Relaxed surfaces of Fe6CoSi (P4/mmm)

Miller indices refer to the conventional cell with roughly a = 4.0 Å, c = 5.6 Å. A slab's termination, or an adsorbate's site, needn't be the most stable one. Unless it was free, the lattice is the bulk crystal's, which may come from another functional.

A (100) slab (2 Co, 12 Fe and 2 Si atoms, net moment 35.6 μB), relaxed in r2SCAN with the first 8 atoms held:
16
Lattice="3.9725 0 0 0 5.7854 0 0 0 20.0987" pbc="T T F"
Fe 0 1.439 5.837
Fe 1.986 2.893 5.799
Fe 0 4.346 5.837
Si 1.986 0 5.857
Fe 0 0 7.806
Fe 1.986 1.475 7.806
Co 0 2.893 7.806
Fe 1.986 4.311 7.806
Si 1.986 0 9.785
Fe 0 1.463 9.8
Fe 1.986 2.893 9.803
Fe 0 4.323 9.8
Fe 0 0 11.679
Co 0 2.893 11.711
Fe 1.986 1.503 11.834
Fe 1.986 4.282 11.834

A (100) slab (2 Co, 12 Fe and 2 Si atoms, net moment 35.6 μB), relaxed in r2SCAN with the first 8 atoms held:
16
Lattice="3.9725 0 0 0 5.7854 0 0 0 20.0987" pbc="T T F"
Fe 1.986 1.503 5.769
Fe 1.986 4.282 5.769
Fe 0 0 5.93
Co 0 2.893 5.889
Si 1.986 0 7.806
Fe 0 1.475 7.806
Fe 1.986 2.893 7.806
Fe 0 4.311 7.806
Fe 0 0 9.777
Fe 1.986 1.483 9.794
Co 0 2.893 9.826
Fe 1.986 4.302 9.794
Si 1.986 0 11.738
Fe 0 1.432 11.767
Fe 1.986 2.893 11.811
Fe 0 4.354 11.767

A (100) slab with Cl added as an adsorbate (1 Cl, 4 Co, 24 Fe and 4 Si atoms, net moment 70.8 μB), relaxed in r2SCAN with the first 16 atoms held:
33
Lattice="3.9725 5.7854 0 -3.9725 5.7854 0 0 0 20.0987" pbc="T T F"
Fe 0 1.439 5.837
Fe -1.986 2.893 5.799
Fe 1.986 2.893 5.799
Fe 0 4.346 5.837
Fe 0 7.225 5.837
Fe 0 10.132 5.837
Si -1.986 5.785 5.857
Si 1.986 5.785 5.857
Fe 0 0 7.806
Co 0 2.893 7.806
Fe -1.986 4.311 7.806
Fe 1.986 4.311 7.806
Fe 0 5.785 7.806
Fe -1.986 7.26 7.806
Fe 1.986 7.26 7.806
Co 0 8.678 7.806
Fe -0.001 1.453 9.805
Fe -1.987 2.895 9.797
Fe 1.985 2.89 9.797
Fe -0.001 4.332 9.805
Si -1.987 5.785 9.779
Si 1.985 5.785 9.767
Fe -0.001 7.239 9.805
Fe -0.001 10.117 9.805
Co -0.002 2.893 11.697
Fe 0.011 5.785 11.72
Fe 3.956 5.785 11.72
Co -0.002 8.677 11.697
Fe -1.988 4.219 11.85
Fe 1.984 4.284 11.798
Fe 1.984 7.287 11.798
Fe -1.988 7.352 11.85
Cl -1.999 5.785 13.578

A (100) slab with Cl added as an adsorbate (1 Cl, 4 Co, 24 Fe and 4 Si atoms, net moment 70.9 μB), relaxed in r2SCAN with the first 16 atoms held:
33
Lattice="3.9725 5.7854 0 -3.9725 5.7854 0 0 0 20.0987" pbc="T T F"
Fe -1.986 4.282 5.769
Fe 1.986 4.282 5.769
Fe -1.986 7.288 5.769
Fe 1.986 7.288 5.769
Fe 0 0 5.93
Co 0 2.893 5.889
Fe 0 5.785 5.93
Co 0 8.678 5.889
Fe 0 1.475 7.806
Fe -1.986 2.893 7.806
Fe 1.986 2.893 7.806
Fe 0 4.311 7.806
Si -1.986 5.785 7.806
Si 1.986 5.785 7.806
Fe 0 7.26 7.806
Fe 0 10.096 7.806
Fe -0.003 0.008 9.78
Co -0.001 2.893 9.833
Fe -1.989 4.294 9.794
Fe 1.982 4.295 9.792
Fe -0.003 5.778 9.78
Fe -1.991 7.276 9.792
Fe 1.984 7.277 9.794
Co -0.003 8.678 9.813
Si -1.994 5.783 11.696
Si 1.979 5.788 11.696
Fe -0.008 7.243 11.75
Fe -0.008 10.113 11.75
Fe -0.004 1.313 11.824
Fe -1.977 2.893 11.806
Fe 1.973 2.893 11.807
Fe -0.004 4.473 11.824
Cl -0.029 2.893 13.58

A (100) slab (4 Co, 24 Fe and 4 Si atoms, net moment 71 μB), relaxed in r2SCAN with the first 16 atoms held:
32
Lattice="3.9725 5.7854 0 -3.9725 5.7854 0 0 0 20.0987" pbc="T T F"
Fe 0 1.439 5.837
Fe -1.986 2.893 5.799
Fe 1.986 2.893 5.799
Fe 0 4.346 5.837
Fe 0 7.225 5.837
Fe 0 10.132 5.837
Si -1.986 5.785 5.857
Si 1.986 5.785 5.857
Fe 0 0 7.806
Co 0 2.893 7.806
Fe -1.986 4.311 7.806
Fe 1.986 4.311 7.806
Fe 0 5.785 7.806
Fe -1.986 7.26 7.806
Fe 1.986 7.26 7.806
Co 0 8.678 7.806
Fe 0 1.463 9.799
Fe -1.986 2.893 9.803
Fe 1.987 2.893 9.803
Fe 0 4.323 9.799
Si -1.986 5.785 9.787
Si 1.987 5.785 9.786
Fe 0 7.248 9.799
Fe 0 10.108 9.799
Co 0.001 2.893 11.71
Fe -3.971 5.785 11.676
Fe 0.001 5.785 11.677
Co 0.001 8.678 11.71
Fe -1.985 4.281 11.835
Fe 1.988 4.282 11.834
Fe -1.985 7.29 11.835
Fe 1.988 7.289 11.834

A (100) slab (2 Co, 12 Fe and 2 Si atoms, net moment 32.5 μB), relaxed in RPBE with the first 8 atoms held:
16
Lattice="4.0222 0 0 0 5.7711 0 0 0 20.1734" pbc="T T F"
Fe 2.011 1.481 5.784
Fe 2.011 4.29 5.784
Fe 0 0 5.902
Co 0 2.886 5.893
Si 2.011 0 7.831
Fe 0 1.451 7.831
Fe 2.011 2.886 7.831
Fe 0 4.32 7.831
Fe 0 0 9.832
Fe 2.011 1.463 9.853
Co 0 2.886 9.878
Fe 2.011 4.308 9.853
Si 2.011 0 11.831
Fe 0 1.406 11.84
Fe 0 4.365 11.84
Fe 2.011 2.886 11.854

A (100) slab (2 Co, 12 Fe and 2 Si atoms, net moment 32.4 μB), relaxed in RPBE with the first 8 atoms held:
16
Lattice="4.0222 0 0 0 5.7711 0 0 0 20.1734" pbc="T T F"
Si 2.011 0 5.845
Fe 0 1.413 5.841
Fe 2.011 2.886 5.839
Fe 0 4.358 5.841
Fe 0 0 7.831
Fe 2.011 1.451 7.831
Co 0 2.886 7.831
Fe 2.011 4.32 7.831
Si 2.011 0 9.844
Fe 0 1.446 9.853
Fe 2.011 2.886 9.86
Fe 0 4.325 9.853
Fe 0 0 11.784
Co 0 2.886 11.79
Fe 2.011 1.48 11.9
Fe 2.011 4.292 11.9

A (100) slab with N added as an adsorbate (4 Co, 24 Fe, 1 N and 4 Si atoms, net moment 63.1 μB), relaxed in RPBE with the first 16 atoms held:
33
Lattice="4.0222 5.7711 0 -4.0222 5.7711 0 0 0 20.1734" pbc="T T F"
Fe -2.011 4.29 5.784
Fe 2.011 4.29 5.784
Fe -2.011 7.252 5.784
Fe 2.011 7.252 5.784
Fe 0 0 5.902
Co 0 2.886 5.893
Fe 0 5.771 5.902
Co 0 8.657 5.893
Fe 0 1.451 7.831
Fe -2.011 2.886 7.831
Fe 2.011 2.886 7.831
Fe 0 4.32 7.831
Si -2.011 5.771 7.831
Si 2.011 5.771 7.831
Fe 0 7.222 7.831
Fe 0 10.091 7.831
Co 0.002 2.886 9.845
Fe 0.001 5.795 9.833
Fe 0.001 11.518 9.833
Fe -2 4.307 9.866
Fe 2.002 4.307 9.864
Fe -2.021 7.235 9.864
Fe 2.022 7.235 9.866
Co 0.001 8.657 9.88
Si -2.012 5.771 11.822
Si 2.01 5.771 11.822
Fe 0 7.256 11.848
Fe 0 10.057 11.848
Fe -0.001 1.215 11.883
Fe -1.927 2.886 11.887
Fe 1.927 2.886 11.887
Fe -0.001 4.556 11.883
N -0.002 2.886 12.503

A (100) slab (4 Co, 24 Fe and 4 Si atoms, net moment 65.4 μB), relaxed in RPBE with the first 16 atoms held:
32
Lattice="4.0222 5.7711 0 -4.0222 5.7711 0 0 0 20.1734" pbc="T T F"
Fe -2.011 4.29 5.784
Fe 2.011 4.29 5.784
Fe -2.011 7.252 5.784
Fe 2.011 7.252 5.784
Fe 0 0 5.902
Co 0 2.886 5.893
Fe 0 5.771 5.902
Co 0 8.657 5.893
Fe 0 1.451 7.831
Fe -2.011 2.886 7.831
Fe 2.011 2.886 7.831
Fe 0 4.32 7.831
Si -2.011 5.771 7.831
Si 2.011 5.771 7.831
Fe 0 7.222 7.831
Fe 0 10.091 7.831
Fe 0 0 9.834
Fe 0 5.771 9.834
Co 0 2.886 9.879
Fe -2.011 4.307 9.852
Fe 2.011 4.307 9.852
Fe -2.011 7.235 9.852
Fe 2.011 7.235 9.852
Co 0 8.657 9.879
Fe 0 1.406 11.842
Fe 0 4.365 11.842
Si -2.011 5.771 11.828
Si 2.011 5.771 11.828
Fe 0 7.177 11.842
Fe 0 10.136 11.842
Fe -2.011 2.886 11.858
Fe 2.011 2.886 11.858
